Relaxed structures: R-3m Bi(0001) on Im-3m W(111)

1 cell of Bi(0001) on 1 of W(111), with [11-20] along [10-1]; the film is strained by −1.2% and −1.2% in the plane and +1.9% along its normal. The learned potential PET-MAD placed the film on the substrate, for up to three pairs of terminations. DFT then relaxed up to 6 Å on each side of the interface, with the rest of the substrate held and the rest of the film rigid, and the same atoms of each slab alone.

The interface (Bi6W13), relaxed in r2SCAN+rVV10:
19
Lattice="4.4673 0 0 -2.2336 3.8688 0 0 0 35.84" pbc="T T F"
W -2.229 3.865 6.986
W 2.24 1.286 7.717
W 0.004 2.573 8.504
W -2.23 3.867 9.474
W 2.237 1.288 10.389
W 0.002 2.579 11.3
W 0 0 12.222
W 2.235 1.289 13.149
W 0.002 2.578 14.055
W 0.001 0 14.972
W 2.242 1.285 15.839
W 0.004 2.577 16.778
W 4.466 0.001 17.59
Bi 2.228 1.293 18.922
Bi -2.183 3.839 20.873
Bi -0.04 2.603 23.04
Bi 2.233 1.29 24.78
Bi 4.462 0.007 27.355
Bi -0.005 2.585 28.985

The strained slab of R-3m Bi(0001) alone (Bi6), relaxed in r2SCAN+rVV10:
6
Lattice="4.4673 0 0 -2.2336 3.8688 0 0 0 23.04" pbc="T T F"
Bi 2.193 1.313 6.5
Bi 4.432 0.02 8.142
Bi -0.012 2.584 10.69
Bi 2.229 1.29 12.322
Bi 4.457 0.007 14.898
Bi -0.009 2.584 16.528
